Relaxed structures from a DFT study of Sb on Ge's site at the intrinsic stacking fault on (111) in Ge (Fd-3m)

They can include metastable forms, forms that only their symmetry keeps from distorting, and reference structures, such as a clean host or a free molecule. Many lattices were held, and may come from another functional. Learned potentials proposed many of the starting structures, and made any amorphous part.

A periodic cell with the fault and a point defect at one site (191 Ge and 1 Sb atoms), relaxed in r2SCAN:
192
Lattice="12.0491 -6.9566 0 0 13.9131 0 0 0 26.2725" pbc="T T T"
Ge 6.022 -3.477 2.434
Ge 10.041 -3.479 2.436
Ge 0.001 -0.001 2.438
Ge 4.017 0 2.436
Ge 8.034 0 2.437
Ge 2.009 3.478 2.436
Ge 6.029 3.48 2.433
Ge 10.042 3.478 2.436
Ge 0.001 6.952 2.433
Ge 4.017 6.956 2.437
Ge 8.033 6.956 2.436
Ge 2.009 10.434 2.436
Ge 8.03 -4.636 3.247
Ge 4.021 2.32 3.246
Ge 0.001 9.271 3.246
Ge 2.009 -1.16 3.253
Ge 6.025 -1.159 3.253
Ge 10.041 -1.16 3.253
Ge 0.001 2.319 3.253
Ge 8.034 2.318 3.253
Ge 2.009 5.796 3.253
Ge 6.026 5.797 3.253
Ge 10.041 5.796 3.253
Ge 4.016 9.274 3.253
Ge 8.025 -4.633 5.703
Ge 2.012 -1.161 5.712
Ge 6.026 -1.159 5.713
Ge 10.04 -1.16 5.712
Ge 0.001 2.322 5.712
Ge 4.026 2.323 5.703
Ge 8.034 2.317 5.712
Ge 2.011 5.796 5.712
Ge 6.025 5.798 5.712
Ge 10.039 5.795 5.712
Ge 0.001 9.265 5.702
Ge 4.017 9.274 5.712
Ge 10.033 -5.792 6.511
Ge 4.019 -2.321 6.529
Ge 8.033 -2.318 6.53
Ge 2.018 1.164 6.511
Ge 6.027 1.159 6.53
Ge 10.042 1.158 6.53
Ge 0.001 4.64 6.529
Ge 4.018 4.638 6.53
Ge 8.031 4.636 6.529
Ge 2.009 8.114 6.53
Ge 6.024 8.116 6.53
Ge 0.001 11.583 6.511
Ge 10.007 -5.777 8.968
Ge 4.021 -2.322 8.987
Ge 8.028 -2.316 8.989
Ge 2.043 1.179 8.967
Ge 6.03 1.161 8.989
Ge 10.041 1.153 8.988
Ge 0.001 4.643 8.987
Ge 4.022 4.64 8.989
Ge 8.029 4.635 8.986
Ge 2.01 8.11 8.988
Ge 6.02 8.118 8.989
Ge 0 11.555 8.967
Ge 0.001 0 9.64
Ge 6.026 -3.479 9.816
Ge 10.041 -3.467 9.809
Ge 4.026 -0.005 9.809
Ge 8.033 0 9.814
Ge 2.009 3.489 9.809
Ge 6.024 3.477 9.816
Ge 10.032 3.472 9.808
Ge 0.001 6.958 9.816
Ge 4.017 6.956 9.815
Ge 8.024 6.951 9.809
Ge 2.017 10.429 9.809
Ge 6.023 -3.478 12.291
Ge 10.03 -3.433 12.283
Sb -0.001 0 12.292
Ge 4.061 -0.014 12.284
Ge 8.033 0 12.289
Ge 10.007 3.446 12.283
Ge 2.019 3.524 12.284
Ge 6.026 3.478 12.291
Ge 7.988 6.943 12.283
Ge 0 6.956 12.291
Ge 4.017 6.956 12.289
Ge 2.042 10.403 12.283
Ge 4.021 -2.322 13.133
Ge 8.017 -2.306 13.126
Ge 10.038 1.14 13.126
Ge 6.044 1.166 13.126
Ge 0 4.644 13.133
Ge 4.033 4.65 13.126
Ge 8.028 4.635 13.133
Ge 2.012 8.096 13.126
Ge 6.006 8.123 13.126
Ge 9.897 -5.713 13.177
Ge 2.152 1.242 13.176
Ge 0 11.428 13.177
Ge 10.024 -5.788 15.642
Ge 4.017 -2.32 15.608
Ge 8.029 -2.317 15.601
Ge 2.024 1.169 15.642
Ge 6.028 1.161 15.601
Ge 10.041 1.154 15.6
Ge 0 4.639 15.608
Ge 4.02 4.64 15.601
Ge 8.032 4.637 15.608
Ge 2.009 8.111 15.601
Ge 6.021 8.118 15.601
Ge 0 11.575 15.642
Ge 6.026 -3.479 16.425
Ge 10.037 -3.463 16.435
Ge 0 0 16.413
Ge 4.03 -0.004 16.435
Ge 8.033 0 16.425
Ge 2.012 3.493 16.435
Ge 6.023 3.477 16.425
Ge 10.03 3.467 16.435
Ge 0 6.958 16.425
Ge 4.016 6.956 16.425
Ge 8.018 6.952 16.435
Ge 2.019 10.424 16.435
Ge 6.024 -3.478 18.883
Ge 10.039 -3.474 18.891
Ge 0 0 18.878
Ge 4.021 -0.001 18.891
Ge 8.033 0 18.882
Ge 2.01 3.483 18.891
Ge 6.025 3.478 18.883
Ge 10.038 3.475 18.89
Ge 0 6.956 18.883
Ge 4.017 6.956 18.883
Ge 8.028 6.955 18.891
Ge 2.011 10.431 18.891
Ge 8.031 -4.637 19.702
Ge 2.009 -1.16 19.697
Ge 6.028 -1.161 19.704
Ge 10.041 -1.156 19.703
Ge 0 2.32 19.697
Ge 4.018 2.319 19.702
Ge 8.03 2.316 19.703
Ge 2.009 5.801 19.704
Ge 6.021 5.795 19.704
Ge 10.04 5.796 19.697
Ge 0 9.274 19.702
Ge 4.019 9.273 19.704
Ge 8.033 -4.638 22.161
Ge 2.007 -1.159 22.157
Ge 6.026 -1.16 22.161
Ge 10.041 -1.159 22.161
Ge 0.001 2.317 22.157
Ge 4.017 2.319 22.161
Ge 8.032 2.318 22.161
Ge 2.009 5.798 22.161
Ge 6.024 5.796 22.161
Ge 10.043 5.798 22.157
Ge 0 9.275 22.16
Ge 4.018 9.274 22.161
Ge 10.041 -5.798 22.975
Ge 4.016 -2.319 22.974
Ge 8.034 -2.319 22.977
Ge 2.009 1.159 22.975
Ge 6.025 1.159 22.977
Ge 10.041 1.159 22.977
Ge 0 4.636 22.973
Ge 4.016 4.637 22.977
Ge 8.034 4.638 22.973
Ge 2.009 8.116 22.977
Ge 6.025 8.115 22.977
Ge 0 11.594 22.975
Ge 10.042 -5.798 25.434
Ge 4.015 -2.319 25.432
Ge 8.033 -2.319 25.435
Ge 2.009 1.159 25.434
Ge 6.025 1.159 25.435
Ge 10.042 1.159 25.435
Ge 0.001 4.635 25.432
Ge 4.017 4.637 25.435
Ge 8.035 4.638 25.432
Ge 2.009 8.115 25.435
Ge 6.025 8.115 25.435
Ge 0.001 11.594 25.434
Ge 6.023 -3.478 26.248
Ge 6.027 3.479 26.248
Ge 10.042 3.478 26.25
Ge 0.001 6.954 26.247
Ge 10.042 -3.479 26.25
Ge 0.001 -0.001 26.251
Ge 4.017 -0.001 26.25
Ge 8.034 0 26.25
Ge 2.009 3.477 26.25
Ge 4.017 6.956 26.251
Ge 8.034 6.956 26.25
Ge 2.009 10.434 26.25

A periodic cell with the fault and a point defect at one site (191 Ge and 1 Sb atoms), relaxed in r2SCAN:
192
Lattice="12.0491 -6.9566 0 0 13.9131 0 0 0 26.2725" pbc="T T T"
Ge 6.019 -3.475 2.43
Ge 10.04 -3.478 2.433
Ge 0 0 2.435
Ge 4.018 0.001 2.433
Ge 8.033 0 2.434
Ge 2.01 3.479 2.433
Ge 6.03 3.481 2.43
Ge 10.041 3.477 2.433
Ge 0 6.95 2.43
Ge 4.016 6.956 2.434
Ge 8.032 6.957 2.433
Ge 2.008 10.433 2.433
Ge 8.027 -4.634 3.241
Ge 2.009 -1.16 3.247
Ge 0 2.32 3.247
Ge 4.022 2.322 3.241
Ge 10.04 5.797 3.247
Ge 0 9.269 3.241
Ge 6.025 -1.158 3.251
Ge 10.04 -1.16 3.251
Ge 8.034 2.318 3.251
Ge 2.009 5.796 3.251
Ge 6.025 5.798 3.251
Ge 4.016 9.275 3.251
Ge 8.017 -4.629 5.698
Ge 2.018 -1.165 5.708
Ge 6.026 -1.157 5.71
Ge 10.039 -1.16 5.71
Ge 0.001 2.33 5.708
Ge 4.033 2.328 5.698
Ge 8.035 2.317 5.71
Ge 2.011 5.797 5.71
Ge 6.024 5.8 5.71
Ge 10.032 5.791 5.708
Ge 0 9.257 5.698
Ge 4.015 9.273 5.71
Ge 10.031 -5.791 6.49
Ge 4.024 -2.323 6.529
Ge 8.032 -2.316 6.532
Ge 2.02 1.165 6.49
Ge 6.029 1.159 6.532
Ge 10.039 1.156 6.532
Ge 0 4.645 6.53
Ge 4.018 4.641 6.532
Ge 8.026 4.634 6.529
Ge 2.01 8.113 6.532
Ge 6.022 8.116 6.531
Ge 0.001 11.582 6.49
Ge 9.899 -5.715 8.939
Ge 2.153 1.242 8.94
Ge 0.001 11.428 8.94
Ge 4.022 -2.322 8.986
Ge 8.017 -2.306 8.99
Ge 10.039 1.139 8.99
Ge 6.045 1.168 8.99
Ge 0.001 4.643 8.986
Ge 8.028 4.635 8.986
Ge 4.033 4.65 8.99
Ge 2.011 8.095 8.99
Ge 6.006 8.124 8.99
Ge 6.024 -3.478 9.825
Ge 10.031 -3.434 9.831
Sb 0.001 -0.001 9.822
Ge 4.062 -0.013 9.831
Ge 8.033 0 9.825
Ge 10.008 3.446 9.831
Ge 2.02 3.523 9.831
Ge 6.026 3.479 9.825
Ge 7.989 6.944 9.831
Ge 0 6.955 9.825
Ge 4.017 6.957 9.825
Ge 2.042 10.402 9.831
Ge 6.026 -3.479 12.299
Ge 10.04 -3.468 12.305
Ge 4.028 -0.005 12.305
Ge 8.033 0 12.299
Ge 2.01 3.489 12.305
Ge 6.024 3.478 12.299
Ge 10.033 3.472 12.305
Ge 0 6.957 12.299
Ge 4.017 6.957 12.299
Ge 8.023 6.952 12.304
Ge 2.018 10.428 12.305
Ge 0.001 0 12.47
Ge 10.007 -5.778 13.147
Ge 4.021 -2.321 13.13
Ge 8.029 -2.316 13.128
Ge 2.044 1.179 13.148
Ge 6.031 1.162 13.128
Ge 10.041 1.154 13.128
Ge 0 4.641 13.13
Ge 4.021 4.641 13.128
Ge 8.03 4.636 13.13
Ge 2.009 8.11 13.128
Ge 6.02 8.118 13.128
Ge 0.001 11.553 13.147
Ge 10.033 -5.793 15.621
Ge 4.017 -2.319 15.605
Ge 8.032 -2.318 15.603
Ge 2.017 1.164 15.621
Ge 6.027 1.16 15.603
Ge 10.041 1.157 15.603
Ge 0 4.638 15.605
Ge 4.018 4.639 15.603
Ge 8.033 4.637 15.605
Ge 2.009 8.114 15.603
Ge 6.023 8.117 15.603
Ge 0.001 11.584 15.621
Ge 6.026 -3.479 16.423
Ge 10.04 -3.472 16.428
Ge 0.001 0 16.421
Ge 4.023 -0.002 16.428
Ge 8.033 0 16.422
Ge 2.01 3.484 16.429
Ge 6.025 3.478 16.423
Ge 10.037 3.473 16.428
Ge 0 6.957 16.423
Ge 4.017 6.956 16.422
Ge 8.027 6.954 16.428
Ge 2.014 10.43 16.428
Ge 6.025 -3.478 18.88
Ge 10.041 -3.476 18.884
Ge 0 0 18.88
Ge 4.019 -0.001 18.885
Ge 8.033 0 18.88
Ge 2.009 3.48 18.885
Ge 6.024 3.478 18.881
Ge 10.04 3.477 18.885
Ge 0 6.957 18.881
Ge 4.017 6.956 18.88
Ge 8.031 6.956 18.884
Ge 2.01 10.433 18.885
Ge 8.033 -4.638 19.698
Ge 2.009 -1.16 19.697
Ge 6.027 -1.16 19.699
Ge 10.041 -1.157 19.699
Ge 0 2.319 19.697
Ge 4.017 2.319 19.698
Ge 8.031 2.318 19.699
Ge 2.009 5.799 19.699
Ge 6.023 5.796 19.699
Ge 10.041 5.797 19.697
Ge 0 9.275 19.698
Ge 4.019 9.274 19.699
Ge 8.032 -4.637 22.157
Ge 2.008 -1.159 22.156
Ge 6.025 -1.16 22.157
Ge 10.041 -1.159 22.157
Ge 0 2.318 22.155
Ge 4.017 2.319 22.157
Ge 8.033 2.318 22.157
Ge 2.009 5.798 22.157
Ge 6.024 5.797 22.157
Ge 10.042 5.797 22.155
Ge 0 9.275 22.157
Ge 4.017 9.275 22.157
Ge 10.041 -5.797 22.972
Ge 4.016 -2.319 22.971
Ge 8.033 -2.319 22.973
Ge 2.008 1.159 22.972
Ge 6.025 1.159 22.973
Ge 10.041 1.16 22.974
Ge 0 4.637 22.971
Ge 4.016 4.638 22.974
Ge 8.033 4.638 22.971
Ge 2.009 8.116 22.974
Ge 6.025 8.115 22.973
Ge 0 11.594 22.972
Ge 10.041 -5.797 25.431
Ge 4.015 -2.318 25.429
Ge 8.032 -2.319 25.431
Ge 2.008 1.159 25.431
Ge 6.025 1.16 25.432
Ge 10.041 1.159 25.432
Ge 0 4.636 25.429
Ge 4.017 4.638 25.432
Ge 8.034 4.639 25.429
Ge 2.008 8.116 25.432
Ge 6.024 8.116 25.431
Ge 0 11.594 25.431
Ge 6.022 -3.477 26.245
Ge 10.041 -3.478 26.246
Ge 0 0 26.247
Ge 4.016 0 26.247
Ge 8.033 0 26.248
Ge 2.008 3.478 26.247
Ge 6.027 3.48 26.245
Ge 10.041 3.478 26.247
Ge 0 6.954 26.245
Ge 4.016 6.957 26.248
Ge 8.032 6.957 26.246
Ge 2.008 10.435 26.247

A periodic cell with the fault and a point defect at one site (191 Ge and 1 Sb atoms), relaxed in r2SCAN:
192
Lattice="12.0491 -6.9566 0 0 13.9131 0 0 0 26.2725" pbc="T T T"
Ge 6.024 -3.479 2.434
Ge 10.032 -3.473 2.425
Ge 4.021 -0.002 2.429
Ge 8.034 0.001 2.434
Ge 2.009 3.483 2.429
Ge 6.034 3.484 2.424
Ge 10.042 3.478 2.434
Ge -0.001 6.956 2.434
Ge 4.018 6.957 2.434
Ge 8.033 6.958 2.433
Ge 12.047 6.955 2.429
Ge 2.008 10.425 2.425
Ge 12.042 -4.633 3.229
Ge 6.027 -1.16 3.25
Ge 4.025 2.324 3.229
Ge 2.009 5.8 3.25
Ge 10.04 5.797 3.249
Ge 2.009 12.745 3.229
Ge 8.032 -4.637 3.251
Ge 10.04 -1.158 3.252
Ge 8.035 2.319 3.251
Ge 6.026 5.799 3.251
Ge 0 9.274 3.251
Ge 4.017 9.274 3.251
Ge 8.029 -4.636 5.711
Ge 12.014 -4.617 5.686
Ge 6.032 -1.163 5.709
Ge 10.037 -1.157 5.711
Ge 4.053 2.34 5.686
Ge 8.038 2.321 5.711
Ge 2.009 5.806 5.709
Ge 6.029 5.801 5.711
Ge 10.034 5.793 5.709
Ge 0 9.271 5.711
Ge 4.017 9.271 5.711
Ge 2.008 12.713 5.686
Ge 2.009 1.16 6.356
Ge 4.028 -2.323 6.528
Ge 8.037 -2.321 6.537
Ge 6.035 1.153 6.528
Ge 10.042 1.159 6.535
Ge 0.002 4.649 6.528
Ge 4.016 4.649 6.528
Ge 8.03 4.636 6.537
Ge 12.039 4.633 6.528
Ge 2.008 8.12 6.537
Ge 6.025 8.116 6.535
Ge 10.032 8.109 6.528
Ge 8.033 -2.319 8.995
Ge 12.016 -2.288 8.986
Sb 2.009 1.16 8.993
Ge 6.069 1.174 8.986
Ge 10.041 1.159 8.993
Ge 8.035 4.638 8.995
Ge 12.04 4.593 8.986
Ge 4.051 4.668 8.986
Ge 2.008 8.115 8.995
Ge 6.024 8.116 8.993
Ge 9.998 8.13 8.986
Ge 4.026 11.55 8.986
Ge 10.036 -3.475 9.834
Ge 8.05 -0.007 9.828
Ge 12.046 0.018 9.828
Ge 6.031 3.482 9.833
Ge 10.027 3.466 9.828
Ge 4.02 6.975 9.828
Ge 8.015 6.951 9.827
Ge 2.009 10.429 9.833
Ge 6.039 10.423 9.828
Ge 4.16 -0.082 9.878
Ge 2.009 3.643 9.878
Ge 11.907 6.874 9.877
Ge 6.029 -3.481 12.303
Ge 10.04 -3.478 12.307
Ge 4.033 -0.008 12.342
Ge 8.038 -0.002 12.303
Ge 2.009 3.496 12.342
Ge 6.026 3.479 12.307
Ge 10.037 3.475 12.302
Ge 12.033 6.947 12.341
Ge 0 6.961 12.303
Ge 4.017 6.962 12.303
Ge 8.029 6.954 12.302
Ge 2.009 10.434 12.307
Ge 8.033 -2.319 13.129
Ge 12.038 -2.309 13.138
Ge 2.008 1.159 13.115
Ge 6.04 1.165 13.138
Ge 10.042 1.159 13.129
Ge 4.028 4.648 13.138
Ge 8.034 4.638 13.129
Ge 12.046 4.623 13.138
Ge 2.009 8.116 13.129
Ge 6.025 8.116 13.129
Ge 10.027 8.121 13.138
Ge 4.02 11.58 13.138
Ge 10.036 -5.795 15.611
Ge 8.032 -2.318 15.605
Ge 12.045 -2.316 15.611
Ge 2.008 1.16 15.597
Ge 6.029 1.161 15.611
Ge 10.041 1.159 15.603
Ge 4.02 4.64 15.611
Ge 8.034 4.638 15.604
Ge 2.008 8.115 15.605
Ge 6.024 8.116 15.603
Ge -0.001 11.589 15.611
Ge 4.017 11.59 15.611
Ge 6.027 -3.48 16.425
Ge 10.038 -3.477 16.427
Ge -0.001 -0.001 16.418
Ge 4.017 0 16.418
Ge 8.035 -0.001 16.425
Ge 2.008 3.479 16.418
Ge 6.027 3.48 16.427
Ge 10.039 3.476 16.425
Ge -0.001 6.96 16.425
Ge 4.017 6.959 16.425
Ge 8.03 6.956 16.425
Ge 2.008 10.432 16.427
Ge 6.024 -3.479 18.882
Ge 10.039 -3.477 18.883
Ge 0.001 0.001 18.877
Ge 4.015 0.001 18.877
Ge 8.033 0 18.882
Ge 2.008 3.477 18.877
Ge 6.026 3.479 18.883
Ge 10.041 3.478 18.882
Ge -0.001 6.957 18.882
Ge 4.017 6.957 18.882
Ge 8.032 6.957 18.882
Ge 2.008 10.433 18.883
Ge 8.032 -4.638 19.699
Ge 2.008 -1.159 19.694
Ge 6.023 -1.159 19.694
Ge 10.04 -1.159 19.699
Ge 0 2.319 19.694
Ge 4.016 2.319 19.694
Ge 8.033 2.319 19.699
Ge 2.008 5.796 19.694
Ge 6.024 5.798 19.699
Ge 10.041 5.798 19.694
Ge -0.001 9.275 19.699
Ge 4.017 9.275 19.699
Ge 8.032 -4.637 22.157
Ge 2.008 -1.159 22.153
Ge 6.023 -1.158 22.152
Ge 10.04 -1.159 22.157
Ge 0 2.319 22.154
Ge 4.016 2.319 22.153
Ge 8.034 2.319 22.157
Ge 2.008 5.796 22.152
Ge 6.025 5.798 22.157
Ge 10.042 5.798 22.152
Ge 0 9.275 22.157
Ge 4.016 9.275 22.157
Ge 10.041 -5.797 22.97
Ge 4.016 -2.319 22.97
Ge 8.03 -2.317 22.97
Ge 2.008 1.16 22.969
Ge 6.024 1.16 22.97
Ge 10.041 1.16 22.974
Ge 0 4.638 22.97
Ge 4.016 4.638 22.97
Ge 8.035 4.639 22.97
Ge 2.008 8.114 22.97
Ge 6.024 8.116 22.974
Ge 0 11.595 22.97
Ge 10.041 -5.796 25.428
Ge 4.016 -2.32 25.428
Ge 8.029 -2.317 25.428
Ge 2.009 1.16 25.428
Ge 6.026 1.16 25.428
Ge 10.041 1.16 25.432
Ge -0.001 4.638 25.429
Ge 4.018 4.638 25.428
Ge 8.037 4.64 25.428
Ge 2.008 8.112 25.428
Ge 6.025 8.116 25.432
Ge 0 11.594 25.428
Ge 6.024 -3.478 26.247
Ge 10.038 -3.476 26.24
Ge 0 0 26.243
Ge 4.017 0 26.242
Ge 8.032 0.001 26.247
Ge 2.008 3.479 26.243
Ge 6.028 3.481 26.24
Ge 10.042 3.479 26.247
Ge 0 6.956 26.247
Ge 4.017 6.956 26.247
Ge 8.034 6.958 26.247
Ge 2.008 10.431 26.24

A periodic cell with the fault and a point defect at one site (191 Ge and 1 Sb atoms), relaxed in r2SCAN:
192
Lattice="12.0491 -6.9566 0 0 13.9131 0 0 0 26.2725" pbc="T T T"
Ge 6.024 -3.477 2.435
Ge 10.008 -3.447 2.429
Sb 0 0 2.44
Ge 4.059 0.014 2.43
Ge 8.033 0 2.435
Ge 10.031 3.434 2.429
Ge 2.041 3.509 2.429
Ge 6.026 3.48 2.435
Ge 0 6.955 2.436
Ge 4.016 6.957 2.435
Ge 7.99 6.97 2.429
Ge 2.018 10.391 2.43
Ge 8.026 -4.634 3.271
Ge 2.15 -1.241 3.32
Ge 6.043 -1.166 3.267
Ge 10.037 -1.14 3.267
Ge 4.023 2.323 3.271
Ge 8.017 2.306 3.267
Ge 0 2.483 3.321
Ge 9.899 5.716 3.321
Ge 2.012 5.817 3.267
Ge 6.006 5.791 3.267
Ge 0 9.268 3.272
Ge 4.031 9.263 3.267
Ge 8.026 -4.633 5.73
Ge 6.026 -1.158 5.727
Ge 10.039 -1.158 5.727
Ge 4.024 2.324 5.73
Ge 8.033 2.317 5.727
Ge 2.01 5.799 5.727
Ge 6.023 5.799 5.727
Ge 0 9.267 5.73
Ge 4.016 9.274 5.727
Ge 2.019 -1.165 5.77
Ge 0 2.332 5.771
Ge 10.03 5.791 5.771
Ge 8.032 -2.315 6.549
Ge 6.027 1.159 6.549
Ge 10.038 1.158 6.55
Ge 4.017 4.641 6.549
Ge 2.011 8.115 6.549
Ge 6.022 8.116 6.549
Ge 10.03 -5.791 6.552
Ge 4.032 -2.327 6.563
Ge 2.019 1.166 6.551
Ge 8.017 4.629 6.563
Ge 0 4.656 6.563
Ge 0 11.582 6.552
Ge 10.04 -5.796 9.01
Ge 4.022 -2.321 9.017
Ge 8.033 -2.318 9.007
Ge 2.009 1.161 9.01
Ge 6.025 1.16 9.007
Ge 10.041 1.16 9.007
Ge 0 4.644 9.017
Ge 4.016 4.639 9.007
Ge 8.028 4.636 9.017
Ge 2.009 8.117 9.007
Ge 6.025 8.117 9.007
Ge 0 11.594 9.01
Ge 6.029 -3.48 9.831
Ge 10.04 -3.476 9.827
Ge 0 0.001 9.824
Ge 4.018 0.001 9.826
Ge 8.032 0.001 9.826
Ge 2.009 3.481 9.827
Ge 6.02 3.477 9.831
Ge 10.04 3.478 9.827
Ge 0 6.962 9.831
Ge 4.017 6.958 9.826
Ge 8.031 6.957 9.827
Ge 2.009 10.434 9.826
Ge 6.026 -3.478 12.304
Ge 10.04 -3.477 12.301
Ge 0 0.001 12.3
Ge 4.017 0.002 12.3
Ge 8.033 0.001 12.3
Ge 2.009 3.48 12.301
Ge 6.023 3.479 12.303
Ge 10.041 3.479 12.3
Ge 0 6.959 12.304
Ge 4.017 6.958 12.3
Ge 8.033 6.958 12.3
Ge 2.008 10.435 12.3
Ge 10.041 -5.796 13.121
Ge 4.016 -2.317 13.119
Ge 8.033 -2.317 13.122
Ge 2.008 1.161 13.121
Ge 6.025 1.16 13.122
Ge 10.04 1.161 13.122
Ge 0 4.638 13.12
Ge 4.016 4.64 13.122
Ge 8.033 4.639 13.119
Ge 2.009 8.117 13.122
Ge 6.025 8.117 13.122
Ge 0 11.595 13.121
Ge 10.041 -5.796 15.595
Ge 4.016 -2.317 15.593
Ge 8.033 -2.317 15.596
Ge 2.008 1.161 15.595
Ge 6.025 1.161 15.596
Ge 10.04 1.161 15.596
Ge 0 4.638 15.593
Ge 4.016 4.64 15.596
Ge 8.034 4.64 15.593
Ge 2.009 8.118 15.596
Ge 6.024 8.117 15.596
Ge 0 11.596 15.595
Ge 6.023 -3.476 16.411
Ge 10.041 -3.477 16.413
Ge 0 0.002 16.414
Ge 4.016 0.001 16.413
Ge 8.033 0.002 16.415
Ge 2.008 3.48 16.413
Ge 6.026 3.481 16.411
Ge 10.041 3.48 16.413
Ge 0 6.957 16.411
Ge 4.016 6.958 16.415
Ge 8.033 6.958 16.413
Ge 2.008 10.437 16.413
Ge 6.022 -3.475 18.867
Ge 10.041 -3.476 18.869
Ge 0 0.001 18.871
Ge 4.017 0.001 18.869
Ge 8.033 0.002 18.871
Ge 2.008 3.48 18.869
Ge 6.027 3.481 18.867
Ge 10.041 3.479 18.869
Ge 0 6.955 18.867
Ge 4.016 6.958 18.871
Ge 8.032 6.958 18.869
Ge 2.008 10.436 18.869
Ge 8.03 -4.634 19.679
Ge 2.009 -1.158 19.686
Ge 6.024 -1.158 19.687
Ge 10.041 -1.158 19.687
Ge 0 2.321 19.686
Ge 4.019 2.322 19.68
Ge 8.033 2.32 19.687
Ge 2.008 5.798 19.687
Ge 6.025 5.799 19.686
Ge 10.04 5.798 19.686
Ge 0 9.273 19.68
Ge 4.016 9.277 19.687
Ge 8.024 -4.632 22.136
Ge 2.011 -1.16 22.145
Ge 6.025 -1.157 22.146
Ge 10.04 -1.158 22.146
Ge 0 2.323 22.145
Ge 4.025 2.325 22.136
Ge 8.033 2.319 22.146
Ge 2.009 5.798 22.146
Ge 6.024 5.799 22.146
Ge 10.038 5.796 22.145
Ge 0 9.266 22.136
Ge 4.016 9.275 22.146
Ge 10.032 -5.791 22.944
Ge 2.017 1.165 22.945
Ge 0 11.585 22.945
Ge 4.019 -2.319 22.963
Ge 8.032 -2.317 22.964
Ge 6.025 1.16 22.964
Ge 10.04 1.16 22.964
Ge 0 4.641 22.963
Ge 4.017 4.639 22.964
Ge 8.03 4.638 22.963
Ge 2.009 8.116 22.964
Ge 6.024 8.117 22.964
Ge 10.007 -5.777 25.401
Ge 4.023 -2.323 25.422
Ge 8.03 -2.316 25.424
Ge 2.043 1.18 25.402
Ge 6.028 1.161 25.424
Ge 10.04 1.156 25.424
Ge 0 4.646 25.422
Ge 4.019 4.641 25.424
Ge 8.026 4.634 25.422
Ge 2.009 8.113 25.424
Ge 6.021 8.118 25.423
Ge 0 11.554 25.402
Ge 0 0 26.075
Ge 6.029 -3.48 26.249
Ge 10.043 -3.467 26.242
Ge 4.025 -0.007 26.243
Ge 8.032 0 26.247
Ge 2.007 3.49 26.242
Ge 6.02 3.477 26.248
Ge 10.03 3.475 26.242
Ge 0 6.962 26.249
Ge 4.016 6.957 26.247
Ge 8.024 6.95 26.242
Ge 2.019 10.432 26.243
